Relaxed crystal structures

Ni2RuSi6 (P-3m1), relaxed in r2SCAN:
{"group": "P-3m1", "cell": {"a": 3.841, "c": 9.559}, "sites": [["Ru", "1a", 0, 0, 0], ["Ni", "2d", "1/3", "2/3", 0.3419], ["Si", "2c", 0, 0, 0.2544], ["Si", "2d", "1/3", "2/3", 0.0952], ["Si", "2d", "1/3", "2/3", 0.5839]]}

MgRuSi (P4/nmm), relaxed in r2SCAN:
{"group": "P4/nmm", "origin": 2, "cell": {"a": 4.122, "c": 5.883}, "sites": [["Ru", "2a", 0.75, 0.25, 0], ["Si", "2c", 0.25, 0.25, 0.2042], ["Mg", "2c", 0.25, 0.25, 0.6756]]}

RuTa4Te4 (P4/mcc), relaxed in r2SCAN:
{"group": "P4/mcc", "cell": {"a": 10.811, "c": 4.933}, "sites": [["Ru", "2a", 0, 0, 0.25], ["Ta", "8m", 0.084, 0.2034, 0], ["Te", "8m", 0.3406, 0.141, 0]]}

TaRuTe4 (C2/m), relaxed in r2SCAN:
{"group": "C2/m", "cell": {"a": 14.614, "b": 3.715, "c": 12.538, "beta": 102.61}, "sites": [["Ta", "4i", 0.2427, 0, 0.163], ["Ru", "4i", 0.755, 0, 0.3498], ["Te", "4i", 0.3831, 0, 0.3405], ["Te", "4i", 0.6074, 0, 0.1785], ["Te", "4i", 0.852, 0, 0.0706], ["Te", "4i", 0.1549, 0, 0.4363]]}

Ta6Ru6AsTe23 (Cm), relaxed in r2SCAN:
{"group": "Cm", "cell": {"a": 14.478, "b": 10.961, "c": 12.687, "beta": 103.21}, "sites": [["Ta", "2a", 0.2427, 0, 0.163], ["Ta", "4b", 0.2353, 0.333, 0.1636], ["Ta", "2a", 0.7382, 0, 0.8397], ["Ta", "4b", 0.7439, 0.3337, 0.8381], ["Ru", "2a", 0.7481, 0, 0.3486], ["Ru", "4b", 0.7491, 0.3606, 0.3561], ["Ru", "2a", 0.2335, 0, 0.6552], ["Ru", "4b", 0.2334, 0.3586, 0.6457], ["Te", "2a", 0.3912, 0, 0.3385], ["Te", "4b", 0.3752, 0.3239, 0.34], ["Te", "2a", 0.5917, 0, 0.662], ["Te", "4b", 0.6062, 0.3249, 0.6589], ["Te", "2a", 0.5983, 0, 0.1782], ["Te", "4b", 0.6016, 0.3383, 0.1831], ["Te", "2a", 0.3822, 0, 0.826], ["Te", "4b", 0.3787, 0.3369, 0.8218], ["Te", "2a", 0.8431, 0, 0.0681], ["Te", "4b", 0.8469, 0.3308, 0.0682], ["Te", "2a", 0.1366, 0, 0.9342], ["Te", "4b", 0.1329, 0.3313, 0.9335], ["As", "2a", 0.1576, 0, 0.4493], ["Te", "4b", 0.1512, 0.3283, 0.429], ["Te", "2a", 0.8432, 0, 0.5586], ["Te", "4b", 0.8279, 0.3322, 0.572]]}

TaRuTe4 (C2/m), no spin, relaxed in r2SCAN:
{"group": "C2/m", "cell": {"a": 14.587, "b": 11.002, "c": 12.68, "beta": 102.21}, "sites": [["Ru", "4i", 0.2424, 0, 0.1518], ["Ru", "8j", 0.245, 0.3585, 0.145], ["Ta", "4i", 0.2504, 0, 0.6605], ["Ta", "8j", 0.2452, 0.3335, 0.662], ["Te", "4i", 0.1464, 0, 0.944], ["Te", "4i", 0.1475, 0, 0.4336], ["Te", "4i", 0.3902, 0, 0.3203], ["Te", "4i", 0.3947, 0, 0.8357], ["Te", "8j", 0.1119, 0.1632, 0.6811], ["Te", "8j", 0.1181, 0.1775, 0.1629], ["Te", "8j", 0.1443, 0.3315, 0.4338], ["Te", "8j", 0.1608, 0.3317, 0.9309]]}

Ta6Ru6SiTe23 (Cm), relaxed in r2SCAN:
{"group": "Cm", "cell": {"a": 14.654, "b": 10.984, "c": 12.688, "beta": 102.27}, "sites": [["Ta", "2a", 0.2427, 0, 0.163], ["Ta", "4b", 0.2341, 0.3348, 0.1615], ["Ta", "2a", 0.7392, 0, 0.8396], ["Ta", "4b", 0.7462, 0.3326, 0.8401], ["Ru", "2a", 0.7459, 0, 0.3474], ["Ru", "4b", 0.7493, 0.3581, 0.3558], ["Ru", "2a", 0.2394, 0, 0.6574], ["Ru", "4b", 0.2355, 0.3582, 0.6457], ["Te", "2a", 0.389, 0, 0.3346], ["Te", "4b", 0.3714, 0.3253, 0.3363], ["Te", "2a", 0.5959, 0, 0.6641], ["Te", "4b", 0.6127, 0.3268, 0.6605], ["Te", "2a", 0.5987, 0, 0.1793], ["Te", "4b", 0.6042, 0.3374, 0.1865], ["Te", "2a", 0.3828, 0, 0.8284], ["Te", "4b", 0.3783, 0.3377, 0.8203], ["Te", "2a", 0.842, 0, 0.0664], ["Te", "4b", 0.8461, 0.3304, 0.0679], ["Te", "2a", 0.1395, 0, 0.9357], ["Te", "4b", 0.1341, 0.331, 0.9334], ["Si", "2a", 0.1997, 0, 0.4706], ["Te", "4b", 0.1503, 0.328, 0.431], ["Te", "2a", 0.8416, 0, 0.5545], ["Te", "4b", 0.8341, 0.3276, 0.5723]]}

Ta6Ru6AsTe23 (Cm), relaxed in r2SCAN:
{"group": "Cm", "cell": {"a": 14.796, "b": 10.946, "c": 12.709, "beta": 103.34}, "sites": [["Ta", "2a", 0.2427, 0, 0.163], ["Ta", "4b", 0.2327, 0.3359, 0.167], ["Ta", "2a", 0.7457, 0, 0.8364], ["Ta", "4b", 0.7519, 0.3334, 0.8439], ["Ru", "2a", 0.7477, 0, 0.3503], ["Ru", "4b", 0.7482, 0.3595, 0.359], ["Ru", "2a", 0.2387, 0, 0.6576], ["Ru", "4b", 0.2411, 0.3578, 0.6477], ["Te", "2a", 0.3866, 0, 0.3403], ["Te", "4b", 0.372, 0.3244, 0.3405], ["Te", "2a", 0.6015, 0, 0.6617], ["Te", "4b", 0.6155, 0.3226, 0.6667], ["Te", "2a", 0.5965, 0, 0.1841], ["Te", "4b", 0.6043, 0.3386, 0.1831], ["Te", "2a", 0.3859, 0, 0.8285], ["Te", "4b", 0.3838, 0.3369, 0.8256], ["As", "2a", 0.7991, 0, 0.0545], ["Te", "4b", 0.8474, 0.3263, 0.0736], ["Te", "2a", 0.1421, 0, 0.9358], ["Te", "4b", 0.1421, 0.3342, 0.9344], ["Te", "2a", 0.1425, 0, 0.4486], ["Te", "4b", 0.1541, 0.3301, 0.434], ["Te", "2a", 0.8466, 0, 0.5583], ["Te", "4b", 0.8344, 0.3327, 0.5738]]}
